Relaxed point defects in Mg3Ga4Al2Te12 (P1)

Each is one defect in a periodic cell, named by the atoms that it adds and removes. Nearby atoms may have rearranged, and its site needn't be the most stable one. Unless it was free, the lattice is the bulk crystal's, which may come from another functional.

One interstitial Mg atom (Al6Ga12Mg10Te36, charge +2), relaxed in r2SCAN:
64
Lattice="6.7153 -3.9882 8.2747 5.8262 -5.2098 -8.277 9.6138 13.1608 -8.2789" pbc="T T T"
Mg 15.564 7.039 -13.702
Mg 17.735 5.34 -12.337
Te 13.494 2.515 -11.872
Al 13.286 7.462 -11.719
Te 15.254 5.903 -10.942
Te 11.418 7.772 -9.964
Te 10.797 0.534 -9.437
Te 16.423 2.286 -8.965
Mg 9.712 -1.967 -8.77
Mg 16.414 7.26 -8.78
Al 12.643 9.227 -8.056
Te 18.492 5.645 -7.864
Te 8.947 5.612 -7.722
Te 7.613 -1.642 -6.919
Te 14.33 7.581 -6.924
Ga 17.364 3.573 -6.801
Ga 7.789 3.509 -6.722
Te 13.432 0.489 -6.618
Te 10.637 9.685 -6.398
Te 9.754 2.05 -5.721
Mg 12.563 -1.971 -5.617
Te 19.315 2.121 -5.64
Mg 9.573 7.128 -5.521
Te 15.358 4.031 -5.181
Te 5.731 4.066 -5.188
Te 8.732 -5.279 -5.119
Ga 18.191 -0.352 -4.867
Ga 8.584 -0.237 -4.91
Ga 15.385 8.895 -4.871
Te 4.85 -3.578 -4.501
Te 14.615 -3.528 -4.511
Te 11.714 5.644 -4.459
Mg 14.402 1.527 -4.268
Mg 4.745 1.6 -4.277
Te 10.587 -1.452 -3.676
Te 17.396 7.641 -3.693
Al 10.594 3.428 -3.56
Ga 9.687 -3.807 -3.068
Ga 6.726 5.306 -3.092
Ga 16.35 5.306 -3.114
Te 6.826 0.184 -3.009
Te 16.478 0.163 -2.966
Te 13.832 9.189 -2.769
Te 2.612 1.82 -2.484
Te 12.267 1.78 -2.486
Ga 15.527 -2.265 -2.381
Ga 5.948 -2.212 -2.416
Ga 12.644 6.839 -2.31
Te 11.516 -5.373 -1.866
Te 8.596 3.791 -1.851
Te 7.886 -3.412 -1.177
Te 14.644 5.65 -1.12
Te 13.517 -1.679 -0.671
Te 3.88 -1.646 -0.729
Mg 13.566 3.135 -0.48
Al 12.611 -4.005 0.2
Al 9.665 5.167 0.205
Te 5.992 1.68 0.501
Te 11.455 3.595 1.315
Ga 4.95 -0.465 1.448
Te 10.527 -3.461 1.632
Mg 9.612 -5.911 2.51
Te 6.85 -1.937 2.547
Al 7.69 -0.504 4.689

One interstitial Mg atom (Al6Ga12Mg10Te36, charge +1, atomic moments summing to 0.5 μB), relaxed in r2SCAN:
64
Lattice="6.7153 -3.9882 8.2747 5.8262 -5.2098 -8.277 9.6138 13.1608 -8.2789" pbc="T T T"
Mg 15.536 7.042 -13.912
Mg 17.688 5.375 -12.355
Te 13.469 2.508 -11.88
Al 13.356 7.486 -11.809
Te 15.25 5.894 -10.964
Te 11.476 7.775 -10.024
Te 10.797 0.513 -9.433
Te 16.421 2.28 -8.966
Mg 9.722 -1.987 -8.751
Mg 16.404 7.294 -8.832
Al 12.64 9.229 -8.066
Te 18.461 5.659 -7.881
Te 8.951 5.628 -7.732
Te 7.639 -1.62 -6.895
Te 14.335 7.576 -6.948
Ga 17.376 3.571 -6.806
Ga 7.805 3.52 -6.722
Te 13.446 0.473 -6.615
Te 10.639 9.616 -6.399
Te 9.782 2.071 -5.725
Te 19.316 2.095 -5.677
Mg 12.559 -1.985 -5.61
Mg 9.567 7.105 -5.501
Te 15.365 4.013 -5.18
Te 5.742 4.076 -5.19
Te 8.701 -5.235 -5.083
Ga 18.159 -0.338 -4.891
Ga 8.597 -0.209 -4.879
Ga 15.378 8.889 -4.888
Te 4.939 -3.589 -4.569
Te 14.602 -3.55 -4.487
Te 11.726 5.64 -4.454
Mg 14.417 1.509 -4.263
Mg 4.789 1.601 -4.263
Te 10.595 -1.457 -3.667
Te 17.391 7.636 -3.708
Al 10.609 3.426 -3.554
Ga 6.738 5.3 -3.086
Ga 16.374 5.293 -3.122
Ga 9.655 -3.798 -3.011
Te 6.891 0.277 -2.971
Te 16.457 0.123 -2.95
Te 13.808 9.208 -2.803
Te 2.635 1.812 -2.48
Te 12.285 1.781 -2.483
Ga 15.51 -2.286 -2.356
Ga 5.869 -2.128 -2.434
Ga 12.647 6.856 -2.312
Te 11.524 -5.38 -1.825
Te 8.61 3.781 -1.846
Te 7.839 -3.36 -1.163
Te 14.655 5.657 -1.136
Te 13.505 -1.692 -0.64
Te 3.813 -1.596 -0.639
Mg 13.558 3.152 -0.47
Al 12.604 -4.017 0.236
Al 9.68 5.153 0.201
Te 5.987 1.652 0.526
Te 11.424 3.54 1.304
Ga 4.893 -0.465 1.511
Te 10.527 -3.487 1.678
Mg 9.641 -5.965 2.525
Te 6.831 -1.93 2.57
Al 7.68 -0.526 4.721

One interstitial Ga atom (Al6Ga13Mg9Te36, charge +3), relaxed in r2SCAN:
64
Lattice="6.7153 -3.9882 8.2747 5.8262 -5.2098 -8.277 9.6138 13.1608 -8.2789" pbc="T T T"
Te 12.812 5.866 -13.915
Mg 17.285 5.498 -12.538
Al 13.477 7.17 -11.707
Te 15.296 5.754 -10.59
Te 11.526 7.712 -10.03
Te 10.764 0.484 -9.431
Mg 9.834 -2.101 -8.904
Te 16.492 2.313 -8.868
Mg 16.564 7.321 -8.708
Al 12.669 9.07 -7.984
Te 8.93 5.588 -7.769
Te 18.816 5.643 -7.533
Te 7.556 -1.61 -7.07
Te 14.479 7.541 -6.833
Ga 7.781 3.529 -6.727
Ga 4.978 -2.435 -6.574
Te 13.446 0.534 -6.633
Ga 17.61 3.339 -6.646
Te 10.562 9.596 -6.596
Te 9.714 2.004 -5.757
Mg 12.621 -1.946 -5.701
Mg 9.654 7.128 -5.597
Te 8.545 -5.126 -5.196
Te 5.711 4.022 -5.193
Te 15.544 4.056 -5.183
Ga 18.218 -0.407 -4.856
Ga 8.593 -0.24 -4.829
Ga 15.219 8.972 -4.744
Te 14.624 -3.536 -4.53
Te 11.739 5.583 -4.512
Mg 14.474 1.551 -4.291
Mg 4.837 1.569 -4.227
Te 4.758 -3.493 -4.144
Te 10.619 -1.497 -3.756
Al 10.611 3.401 -3.576
Te 7.7 7.627 -3.628
Ga 9.637 -3.843 -3.19
Te 17.077 7.794 -3.238
Ga 6.748 5.251 -3.073
Te 16.516 0.137 -2.955
Ga 16.331 5.261 -2.962
Te 6.901 0.219 -2.912
Te 13.446 9.325 -2.878
Te 2.626 1.762 -2.556
Te 12.303 1.757 -2.543
Ga 15.535 -2.263 -2.414
Ga 12.595 6.848 -2.366
Ga 6.001 -2.113 -2.129
Te 11.51 -5.391 -1.958
Te 8.638 3.781 -1.828
Te 8.041 -3.376 -1.118
Te 14.53 5.635 -1.088
Te 13.481 -1.591 -0.726
Te 3.869 -1.709 -0.589
Mg 13.501 3.104 -0.462
Al 12.612 -3.916 -0.056
Al 9.7 5.177 0.237
Te 6.021 1.598 0.505
Te 11.41 3.53 1.349
Ga 4.827 -0.43 1.577
Te 10.649 -3.912 1.779
Te 6.77 -1.946 2.578
Mg 9.138 -6.115 3.131
Al 7.719 -0.523 4.63

One interstitial Ga atom (Al6Ga13Mg9Te36, charge +2, atomic moments summing to 0.6 μB), relaxed in r2SCAN:
64
Lattice="6.7153 -3.9882 8.2747 5.8262 -5.2098 -8.277 9.6138 13.1608 -8.2789" pbc="T T T"
Mg 17.286 5.522 -12.491
Al 13.449 7.294 -11.765
Te 15.188 5.756 -10.657
Te 11.494 7.752 -10.051
Te 10.826 0.516 -9.44
Mg 9.901 -2.055 -8.854
Te 16.387 2.278 -8.884
Mg 16.418 7.277 -8.729
Al 12.603 9.129 -8.001
Te 8.945 5.619 -7.755
Te 18.463 5.635 -7.548
Te 7.774 -1.549 -6.995
Te 14.366 7.559 -6.84
Ga 7.823 3.54 -6.71
Te 13.428 0.475 -6.579
Ga 17.399 3.368 -6.65
Te 10.526 9.672 -6.57
Te 9.771 2.045 -5.709
Te 19.395 1.969 -5.671
Mg 12.605 -1.995 -5.612
Mg 9.656 7.187 -5.601
Te 8.636 -5.14 -5.154
Te 5.728 3.993 -5.198
Te 15.365 4.026 -5.132
Ga 18.205 -0.351 -4.865
Ga 8.668 -0.229 -4.803
Ga 15.227 8.944 -4.765
Te 14.642 -3.567 -4.483
Te 11.709 5.636 -4.457
Te 4.883 -3.55 -4.323
Mg 4.85 1.5 -4.27
Mg 14.422 1.512 -4.23
Te 7.687 7.655 -3.656
Te 10.657 -1.502 -3.635
Al 10.61 3.437 -3.54
Te 17.141 7.743 -3.367
Ga 9.661 -3.865 -3.109
Ga 6.749 5.271 -3.11
Ga 16.303 5.267 -2.997
Te 16.507 0.137 -2.943
Te 6.906 0.166 -2.923
Te 13.482 9.348 -2.856
Te 2.703 1.751 -2.5
Te 12.273 1.782 -2.468
Ga 15.561 -2.269 -2.384
Ga 12.572 6.896 -2.311
Ga 5.976 -2.206 -2.249
Te 11.604 -5.389 -1.865
Te 8.602 3.772 -1.838
Te 7.98 -3.435 -1.105
Te 14.541 5.689 -1.08
Te 13.53 -1.606 -0.686
Te 3.903 -1.703 -0.613
Mg 13.52 3.16 -0.43
Al 12.741 -3.942 0.085
Al 9.658 5.139 0.241
Te 6.079 1.595 0.543
Ga 11.718 -6.674 1.13
Te 11.404 3.537 1.363
Ga 4.89 -0.454 1.574
Te 10.679 -3.888 1.718
Te 6.816 -1.977 2.604
Mg 9.356 -6.072 3.036
Al 7.771 -0.578 4.679

One interstitial Al atom (Al7Ga12Mg9Te36, charge +3), loosely relaxed in r2SCAN:
64
Lattice="6.7153 -3.9882 8.2747 5.8262 -5.2098 -8.277 9.6138 13.1608 -8.2789" pbc="T T T"
Mg 17.431 5.783 -12.272
Al 13.674 7.566 -11.757
Te 15.191 5.819 -10.659
Te 11.56 7.795 -10.123
Te 10.842 0.539 -9.395
Te 16.317 2.331 -8.911
Mg 9.767 -1.972 -8.72
Mg 16.467 7.336 -8.693
Al 12.75 9.234 -8.194
Te 9.024 5.594 -7.764
Te 18.567 5.733 -7.729
Al 8.503 10.43 -7.284
Te 7.663 -1.573 -6.909
Te 14.323 7.623 -6.865
Ga 17.331 3.682 -6.847
Ga 7.847 3.485 -6.716
Te 13.453 0.517 -6.557
Te 10.718 9.549 -6.378
Te 9.812 2.064 -5.686
Mg 12.571 -1.972 -5.573
Te 19.241 2.066 -5.596
Mg 9.575 6.964 -5.489
Te 8.673 -5.05 -5.173
Te 5.791 4.085 -5.188
Te 15.395 4.036 -5.126
Ga 8.625 -0.233 -4.86
Ga 15.314 9.036 -4.854
Ga 18.135 -0.515 -4.803
Te 14.647 -3.522 -4.474
Te 5.053 -3.448 -4.499
Te 11.775 5.633 -4.42
Mg 14.477 1.486 -4.211
Mg 4.816 1.613 -4.249
Te 10.634 -1.426 -3.621
Te 7.698 7.693 -3.596
Te 17.334 7.825 -3.58
Al 10.613 3.418 -3.516
Ga 16.602 5.381 -3.234
Ga 9.708 -3.796 -3.074
Ga 6.742 5.27 -3.052
Te 6.899 0.246 -2.95
Te 16.534 0.131 -2.885
Te 13.619 9.4 -2.859
Te 12.317 1.782 -2.476
Te 2.673 1.85 -2.466
Ga 5.976 -2.148 -2.365
Ga 12.441 7.11 -2.37
Ga 15.536 -2.308 -2.323
Te 11.53 -5.359 -1.836
Te 8.625 3.781 -1.81
Te 14.492 5.578 -1.305
Te 7.933 -3.36 -1.14
Te 3.9 -1.57 -0.674
Te 13.535 -1.666 -0.641
Mg 13.522 2.968 -0.359
Al 12.612 -3.992 0.235
Al 9.642 5.161 0.246
Te 6.054 1.687 0.527
Te 11.409 3.547 1.332
Ga 4.918 -0.377 1.57
Te 10.544 -3.428 1.681
Te 6.852 -1.871 2.579
Mg 9.699 -5.846 2.718
Al 7.713 -0.491 4.743

One interstitial Al atom (Al7Ga12Mg9Te36, charge +2, atomic moments summing to 0.4 μB), relaxed in r2SCAN:
64
Lattice="6.7153 -3.9882 8.2747 5.8262 -5.2098 -8.277 9.6138 13.1608 -8.2789" pbc="T T T"
Mg 17.419 5.677 -12.363
Te 13.511 2.486 -11.868
Al 13.633 7.505 -11.78
Te 15.214 5.802 -10.683
Te 11.567 7.787 -10.104
Te 10.821 0.545 -9.399
Te 16.395 2.312 -8.917
Mg 9.767 -1.966 -8.705
Mg 16.491 7.277 -8.705
Al 12.714 9.211 -8.128
Te 8.97 5.586 -7.746
Te 18.593 5.689 -7.721
Al 8.777 11.153 -7.555
Te 7.657 -1.591 -6.896
Te 14.358 7.603 -6.878
Ga 17.409 3.609 -6.794
Ga 7.802 3.491 -6.699
Te 13.45 0.524 -6.566
Te 10.652 9.566 -6.445
Te 9.768 2.058 -5.673
Mg 12.562 -1.952 -5.568
Te 19.318 2.046 -5.631
Mg 9.556 7.047 -5.525
Te 8.675 -5.086 -5.158
Te 15.411 4.04 -5.153
Te 5.75 4.064 -5.16
Ga 15.331 8.993 -4.85
Ga 18.175 -0.424 -4.828
Ga 8.6 -0.243 -4.842
Te 5.049 -3.49 -4.483
Te 11.73 5.641 -4.462
Te 14.619 -3.516 -4.449
Mg 14.463 1.531 -4.223
Mg 4.796 1.586 -4.223
Te 10.616 -1.439 -3.613
Te 17.338 7.772 -3.58
Al 10.601 3.437 -3.527
Ga 16.531 5.343 -3.176
Ga 9.694 -3.817 -3.068
Ga 6.731 5.288 -3.056
Te 6.878 0.216 -2.926
Te 16.515 0.152 -2.911
Te 13.621 9.356 -2.879
Te 12.305 1.807 -2.474
Ga 5.96 -2.192 -2.355
Te 2.662 1.849 -2.436
Ga 12.53 7.013 -2.381
Ga 15.522 -2.272 -2.318
Te 11.525 -5.366 -1.818
Te 8.613 3.794 -1.813
Te 14.537 5.576 -1.262
Te 7.929 -3.39 -1.129
Te 13.505 -1.672 -0.629
Te 3.916 -1.605 -0.643
Mg 13.504 3.024 -0.351
Al 9.654 5.178 0.237
Al 12.606 -4.005 0.251
Te 6.045 1.684 0.55
Te 11.394 3.558 1.359
Ga 4.924 -0.399 1.589
Te 10.538 -3.466 1.705
Te 6.865 -1.89 2.596
Mg 9.696 -5.9 2.727
Al 7.703 -0.5 4.757

Te in place of one Mg atom (Al6Ga12Mg8Te37, charge +2), loosely relaxed in r2SCAN:
63
Lattice="6.7153 -3.9882 8.2747 5.8262 -5.2098 -8.277 9.6138 13.1608 -8.2789" pbc="T T T"
Mg 17.404 5.476 -12.49
Al 13.423 7.424 -11.792
Te 15.099 5.646 -10.685
Te 11.462 7.744 -10.071
Te 10.832 0.549 -9.386
Te 16.423 2.256 -8.884
Mg 9.767 -1.968 -8.71
Te 16.482 7.235 -8.65
Al 12.498 9.212 -8.082
Te 18.72 5.476 -7.662
Te 8.942 5.588 -7.743
Te 7.649 -1.642 -6.88
Te 14.12 7.567 -6.773
Ga 17.408 3.403 -6.669
Ga 7.803 3.506 -6.693
Te 13.441 0.459 -6.561
Te 10.499 9.642 -6.512
Te 9.753 2.028 -5.67
Te 19.413 1.994 -5.65
Mg 9.63 7.134 -5.592
Mg 12.577 -1.995 -5.546
Te 15.357 4.006 -5.169
Te 8.634 -5.176 -5.133
Te 5.768 4.075 -5.126
Ga 8.592 -0.264 -4.845
Ga 18.183 -0.323 -4.839
Ga 15.319 8.965 -4.778
Te 5.023 -3.613 -4.441
Te 14.622 -3.57 -4.445
Te 11.703 5.624 -4.444
Mg 14.415 1.503 -4.212
Mg 4.793 1.605 -4.208
Te 10.603 -1.469 -3.583
Te 7.71 7.724 -3.647
Te 17.312 7.667 -3.638
Al 10.61 3.403 -3.528
Ga 9.779 -3.9 -3.15
Ga 16.34 5.29 -3.092
Ga 6.771 5.313 -3.023
Te 16.49 0.137 -2.914
Te 6.866 0.176 -2.908
Te 13.572 9.289 -2.861
Ga 5.84 -2.187 -2.381
Te 2.66 1.797 -2.414
Te 12.283 1.778 -2.435
Ga 15.535 -2.286 -2.329
Ga 12.607 6.866 -2.314
Te 11.535 -5.421 -1.799
Te 8.622 3.782 -1.808
Te 7.966 -3.291 -1.201
Te 14.619 5.695 -1.131
Te 3.87 -1.662 -0.628
Te 13.515 -1.7 -0.622
Mg 13.565 3.172 -0.438
Al 12.627 -4.023 0.259
Al 9.676 5.125 0.269
Te 6.012 1.647 0.58
Te 11.454 3.553 1.374
Ga 4.885 -0.443 1.588
Te 10.549 -3.513 1.723
Te 6.831 -1.943 2.596
Mg 9.722 -5.941 2.758
Al 7.715 -0.555 4.761

Te in place of one Mg atom (Al6Ga12Mg8Te37, charge +1, atomic moments summing to 0.6 μB), relaxed in r2SCAN:
63
Lattice="6.7153 -3.9882 8.2747 5.8262 -5.2098 -8.277 9.6138 13.1608 -8.2789" pbc="T T T"
Mg 17.321 5.505 -12.472
Al 13.432 7.417 -11.744
Te 15.063 5.62 -10.7
Te 11.457 7.776 -10.048
Te 10.812 0.519 -9.395
Te 16.962 7.094 -9.016
Te 16.444 2.263 -8.866
Mg 9.735 -1.983 -8.711
Al 12.554 9.176 -8.02
Te 8.925 5.605 -7.732
Te 18.903 5.323 -7.566
Te 7.629 -1.63 -6.88
Te 14.281 7.549 -6.907
Ga 7.791 3.515 -6.696
Te 13.453 0.461 -6.564
Ga 17.44 3.38 -6.623
Te 10.499 9.661 -6.533
Te 9.743 2.045 -5.672
Mg 12.573 -1.996 -5.585
Te 19.408 1.951 -5.586
Mg 9.636 7.169 -5.588
Te 15.371 4.007 -5.157
Te 8.615 -5.148 -5.093
Te 5.738 4.05 -5.14
Ga 15.253 8.922 -4.869
Ga 18.194 -0.35 -4.802
Ga 8.574 -0.248 -4.847
Te 11.706 5.64 -4.456
Te 5.002 -3.586 -4.366
Te 14.597 -3.575 -4.447
Mg 14.427 1.513 -4.215
Mg 4.766 1.591 -4.205
Te 17.27 7.692 -3.654
Te 10.619 -1.432 -3.64
Te 7.697 7.658 -3.62
Al 10.612 3.429 -3.534
Ga 9.71 -3.812 -3.106
Ga 16.345 5.31 -3.083
Ga 6.753 5.27 -3.036
Te 16.475 0.111 -2.9
Te 6.849 0.201 -2.914
Te 13.547 9.317 -2.917
Te 2.625 1.802 -2.419
Te 12.295 1.809 -2.438
Ga 15.516 -2.302 -2.328
Ga 5.831 -2.164 -2.312
Ga 12.611 6.902 -2.332
Te 11.49 -5.38 -1.803
Te 8.627 3.768 -1.8
Te 7.972 -3.191 -1.147
Te 14.613 5.728 -1.129
Te 13.502 -1.703 -0.616
Te 3.829 -1.648 -0.598
Mg 13.566 3.21 -0.438
Al 12.597 -4.026 0.262
Al 9.691 5.137 0.264
Te 5.977 1.635 0.568
Te 11.457 3.556 1.385
Ga 4.845 -0.445 1.613
Te 10.528 -3.55 1.745
Te 6.795 -1.935 2.613
Mg 9.682 -5.985 2.777
Al 7.667 -0.553 4.762

Te in place of one Ga atom (Al6Ga11Mg9Te37, charge +3), relaxed in r2SCAN:
63
Lattice="6.7153 -3.9882 8.2747 5.8262 -5.2098 -8.277 9.6138 13.1608 -8.2789" pbc="T T T"
Mg 17.271 5.203 -12.331
Al 13.508 7.355 -11.777
Te 15.148 5.714 -10.633
Te 11.522 7.721 -10.056
Te 10.834 0.544 -9.42
Te 16.44 2.258 -8.949
Mg 9.758 -1.923 -8.671
Mg 16.471 7.053 -8.651
Al 12.602 9.148 -8.037
Te 8.854 5.603 -7.815
Te 18.616 5.587 -7.703
Te 14.367 7.577 -6.892
Te 7.802 -1.602 -6.663
Te 13.423 0.528 -6.684
Ga 17.468 3.462 -6.745
Ga 7.649 3.585 -6.746
Te 10.548 9.759 -6.577
Te 9.685 2.197 -5.834
Te 19.395 1.996 -5.68
Mg 9.607 7.218 -5.68
Mg 12.578 -1.796 -5.445
Te 15.398 4.024 -5.227
Te 8.605 -5.428 -5.067
Te 5.634 4.031 -5.141
Ga 18.22 -0.302 -4.868
Ga 15.314 8.838 -4.793
Ga 8.659 0.022 -4.74
Te 11.712 5.668 -4.552
Te 5.039 -3.609 -4.427
Te 14.546 -3.515 -4.433
Mg 14.609 1.483 -4.426
Mg 4.781 1.543 -4.153
Al 10.432 3.567 -3.707
Te 7.697 7.674 -3.679
Te 17.302 7.619 -3.551
Te 10.89 -0.719 -3.31
Ga 16.388 5.199 -3.098
Ga 6.72 5.315 -3.115
Te 9.794 -3.892 -3.02
Te 16.502 0.128 -2.926
Te 6.88 0.212 -2.806
Te 12.214 1.78 -2.789
Te 13.634 9.228 -2.831
Ga 5.886 -2.211 -2.386
Ga 12.606 6.834 -2.351
Ga 15.55 -2.281 -2.333
Te 2.604 1.805 -2.331
Te 8.572 3.763 -1.871
Te 11.68 -5.632 -1.652
Te 14.498 5.421 -1.24
Te 7.868 -3.453 -1.006
Te 13.493 -1.775 -0.63
Te 3.915 -1.667 -0.614
Mg 13.377 3.013 -0.357
Al 9.673 5.154 0.173
Al 12.713 -4.057 0.45
Te 5.942 1.735 0.774
Te 11.321 3.527 1.398
Ga 4.938 -0.496 1.584
Te 10.561 -3.593 1.785
Te 6.846 -1.996 2.62
Mg 9.647 -6.053 2.78
Al 7.763 -0.558 4.704

Te in place of one Ga atom (Al6Ga11Mg9Te37, charge +1), relaxed in r2SCAN:
63
Lattice="6.7153 -3.9882 8.2747 5.8262 -5.2098 -8.277 9.6138 13.1608 -8.2789" pbc="T T T"
Mg 17.309 5.429 -12.496
Al 13.509 7.399 -11.792
Te 15.219 5.804 -10.691
Te 11.511 7.748 -10.087
Te 10.837 0.524 -9.405
Te 16.415 2.281 -8.888
Mg 9.786 -1.978 -8.711
Mg 16.459 7.176 -8.659
Al 12.572 9.123 -8.028
Te 8.905 5.615 -7.765
Te 18.555 5.613 -7.702
Te 14.336 7.556 -6.884
Te 7.774 -1.613 -6.762
Ga 7.766 3.545 -6.721
Ga 17.428 3.499 -6.69
Te 13.441 0.454 -6.563
Te 10.499 9.623 -6.572
Te 19.378 2.024 -5.664
Te 9.749 2.114 -5.695
Mg 9.622 7.153 -5.588
Te 8.42 -5.268 -5.46
Mg 12.577 -1.968 -5.495
Te 15.363 4.016 -5.152
Te 5.735 4.058 -5.148
Ga 18.22 -0.292 -4.846
Ga 8.628 -0.142 -4.78
Ga 15.276 8.889 -4.819
Te 11.704 5.632 -4.457
Te 5.004 -3.559 -4.45
Te 14.602 -3.579 -4.42
Mg 14.458 1.521 -4.244
Mg 4.854 1.56 -4.247
Te 7.698 7.701 -3.626
Te 17.293 7.675 -3.61
Al 10.577 3.458 -3.541
Te 10.671 -1.275 -3.435
Te 9.62 -3.997 -3.112
Ga 6.763 5.316 -3.074
Ga 16.367 5.278 -3.076
Te 16.489 0.126 -2.922
Te 6.873 0.188 -2.869
Te 13.561 9.314 -2.894
Te 12.237 1.729 -2.517
Ga 5.815 -2.197 -2.368
Te 2.768 1.755 -2.436
Ga 15.55 -2.286 -2.328
Ga 12.592 6.901 -2.322
Te 8.601 3.779 -1.81
Te 11.825 -5.702 -1.539
Te 14.577 5.657 -1.156
Te 7.781 -3.334 -1
Te 3.836 -1.686 -0.631
Te 13.526 -1.743 -0.616
Mg 13.504 3.152 -0.448
Al 9.684 5.157 0.246
Al 12.718 -4.069 0.352
Te 6.01 1.662 0.642
Te 11.427 3.562 1.379
Ga 4.875 -0.477 1.543
Te 10.581 -3.543 1.713
Te 6.797 -1.946 2.648
Mg 9.652 -5.979 2.725
Al 7.784 -0.601 4.806

Te in place of one Ga atom (Al6Ga11Mg9Te37, charge +2, atomic moments summing to 0.6 μB), loosely relaxed in r2SCAN:
63
Lattice="6.7153 -3.9882 8.2747 5.8262 -5.2098 -8.277 9.6138 13.1608 -8.2789" pbc="T T T"
Mg 17.285 5.323 -12.415
Al 13.5 7.389 -11.794
Te 15.167 5.76 -10.674
Te 11.51 7.749 -10.078
Te 10.855 0.541 -9.41
Te 16.407 2.261 -8.932
Mg 9.795 -1.947 -8.679
Mg 16.46 7.111 -8.675
Al 12.591 9.142 -8.04
Te 8.88 5.603 -7.804
Te 18.571 5.597 -7.706
Te 14.361 7.579 -6.893
Te 7.817 -1.607 -6.69
Ga 17.434 3.473 -6.733
Ga 7.71 3.563 -6.735
Te 13.432 0.476 -6.618
Te 10.523 9.694 -6.587
Te 9.72 2.149 -5.778
Te 19.383 2.018 -5.683
Mg 9.62 7.184 -5.652
Mg 12.576 -1.878 -5.42
Te 8.49 -5.325 -5.255
Te 5.686 4.05 -5.154
Te 15.373 4.016 -5.198
Ga 18.225 -0.296 -4.872
Ga 15.288 8.871 -4.798
Ga 8.656 -0.055 -4.737
Te 11.707 5.643 -4.51
Te 5.004 -3.563 -4.442
Te 14.576 -3.56 -4.411
Mg 14.546 1.493 -4.343
Mg 4.821 1.557 -4.212
Te 7.703 7.685 -3.67
Al 10.503 3.5 -3.642
Te 17.288 7.65 -3.576
Te 10.781 -0.964 -3.313
Te 9.699 -3.877 -3.107
Ga 16.359 5.242 -3.092
Ga 6.743 5.317 -3.103
Te 16.509 0.122 -2.93
Te 13.584 9.271 -2.858
Te 6.87 0.214 -2.831
Te 12.211 1.714 -2.682
Ga 5.829 -2.178 -2.384
Te 2.724 1.769 -2.371
Ga 15.566 -2.289 -2.33
Ga 12.586 6.865 -2.339
Te 8.594 3.774 -1.852
Te 11.803 -5.715 -1.534
Te 14.514 5.516 -1.202
Te 7.821 -3.4 -1.065
Te 13.53 -1.776 -0.616
Te 3.876 -1.661 -0.605
Mg 13.424 3.047 -0.412
Al 9.676 5.146 0.209
Al 12.735 -4.087 0.409
Te 5.983 1.704 0.751
Te 11.37 3.531 1.384
Ga 4.906 -0.483 1.589
Te 10.58 -3.564 1.739
Mg 9.63 -6.001 2.742
Te 6.818 -1.963 2.663
Al 7.785 -0.59 4.797

Te in place of one Al atom (Al5Ga12Mg9Te37, charge +1), relaxed in r2SCAN:
63
Lattice="6.7153 -3.9882 8.2747 5.8262 -5.2098 -8.277 9.6138 13.1608 -8.2789" pbc="T T T"
Mg 17.318 5.546 -12.536
Te 13.503 2.499 -11.861
Al 13.497 7.396 -11.813
Te 15.196 5.774 -10.744
Te 11.509 7.75 -10.094
Te 10.806 0.548 -9.348
Te 16.414 2.274 -8.905
Mg 9.815 -1.996 -8.688
Mg 16.45 7.171 -8.739
Al 12.589 9.124 -8.039
Te 8.964 5.64 -7.68
Te 18.533 5.595 -7.74
Te 14.344 7.532 -6.919
Ga 17.412 3.49 -6.704
Te 7.858 -1.83 -6.607
Te 10.525 9.652 -6.581
Te 13.454 0.463 -6.544
Ga 7.862 3.597 -6.545
Te 19.359 2.02 -5.672
Mg 12.571 -1.984 -5.55
Te 9.78 2.029 -5.619
Mg 9.658 7.217 -5.521
Te 8.65 -5.149 -5.313
Te 15.364 4.027 -5.146
Te 5.733 4.053 -5.087
Ga 15.28 8.88 -4.866
Ga 18.215 -0.287 -4.839
Ga 8.702 -0.25 -4.663
Te 4.972 -3.564 -4.485
Te 11.695 5.606 -4.452
Te 14.563 -3.573 -4.372
Mg 14.426 1.552 -4.212
Mg 4.784 1.595 -4.126
Te 17.283 7.695 -3.605
Te 10.686 -1.536 -3.503
Al 10.615 3.434 -3.478
Ga 9.619 -3.916 -3.203
Ga 16.366 5.287 -3.066
Ga 6.754 5.328 -3.013
Te 13.533 9.306 -2.962
Te 6.828 0.129 -2.893
Te 16.485 0.149 -2.912
Ga 5.884 -2.298 -2.363
Te 2.612 1.835 -2.373
Te 12.309 1.804 -2.397
Ga 15.553 -2.253 -2.317
Ga 12.603 6.89 -2.341
Te 11.225 -5.732 -2.131
Te 8.607 3.783 -1.781
Te 7.904 -3.502 -1.222
Te 14.616 5.734 -1.13
Te 3.89 -1.711 -0.658
Te 13.583 -1.48 -0.55
Mg 13.576 3.229 -0.398
Te 12.7 -4.135 0.22
Al 9.698 5.161 0.269
Te 6.086 1.643 0.557
Te 11.442 3.556 1.399
Ga 4.948 -0.488 1.494
Te 10.423 -3.464 1.767
Te 6.889 -2.009 2.539
Mg 9.576 -6.049 2.728
Al 7.62 -0.601 4.716
